Relaxed point defects in ErSe3Tl3 (R-3)

Each is one defect in a periodic cell, named by the atoms that it adds and removes. Nearby atoms may have rearranged, and its site needn't be the most stable one. Unless it was free, the lattice is the bulk crystal's, which may come from another functional.

One Se vacancy (Er10Se29Tl30), relaxed in r2SCAN:
69
Lattice="10.9423 -6.3175 0 18.2371 -2.1058 -9.769 -3.6474 14.7409 9.769" pbc="T T T"
Er 25.56 -6.339 -9.746
Se 24.182 -4.392 -8.164
Se 27.854 -6.158 -8.113
Tl 19.594 -3.779 -6.589
Tl 22.729 -2.152 -6.629
Tl 19.527 -0.407 -6.561
Tl 23.004 -6.421 -6.368
Tl 26.627 -4.067 -6.356
Tl 15.975 -2.132 -6.344
Tl 16.97 0.099 -3.466
Tl 17.165 -4.417 -3.378
Tl 13.425 -1.958 -3.392
Tl 24.087 -0.068 -3.435
Tl 9.567 0.044 -3.389
Tl 20.73 1.889 -3.402
Tl 13.43 1.989 -3.403
Tl 17.118 4.345 -3.38
Tl 20.747 -1.975 -3.318
Se 15.968 -2.239 -1.701
Se 15.553 6.313 -1.666
Se 12.252 -4.04 -1.584
Se 8.611 -2.29 -1.6
Se 11.928 -0.015 -1.609
Se 19.232 -0.011 -1.569
Se 8.595 2.277 -1.556
Se 15.922 2.307 -1.619
Se 23.2 2.302 -1.635
Se 12.27 4.011 -1.585
Se 19.596 4.009 -1.643
Se 4.588 -0.012 -1.411
Er 3.71 2.305 -0.118
Er 18.29 10.324 -0.086
Er 10.921 -2.108 0.034
Er 10.946 2.095 0.037
Er 18.243 2.126 0.012
Er 14.602 4.216 0.008
Er 21.904 4.213 0.012
Er 14.574 8.425 -0.018
Er 7.304 4.218 0.056
Se 5.901 2.275 1.629
Se 13.271 2.298 1.65
Se 2.328 3.983 1.639
Se 16.937 4.061 1.628
Se 13.582 6.342 1.619
Se 20.886 6.325 1.645
Se 9.632 8.613 1.639
Se 16.898 8.612 1.632
Se 13.325 10.396 1.594
Se 9.956 -0.006 1.673
Se 9.606 3.991 1.682
Se 6.293 6.342 1.659
Tl 8.32 1.9 3.412
Tl 4.781 4.352 3.414
Tl 12.091 4.369 3.402
Tl 1.399 6.271 3.409
Tl 8.682 6.326 3.409
Tl 15.933 6.339 3.407
Tl 4.791 8.33 3.403
Tl 12.137 8.363 3.378
Tl 8.45 10.677 3.402
Tl 2.317 8.356 6.328
Tl 6.173 6.442 6.38
Tl 9.633 8.448 6.421
Tl -1.185 10.386 6.353
Tl 6.147 10.402 6.388
Tl 2.506 12.841 6.45
Se 4.654 8.418 8.136
Se 1.336 10.646 8.1
Se -2.309 12.477 8.165
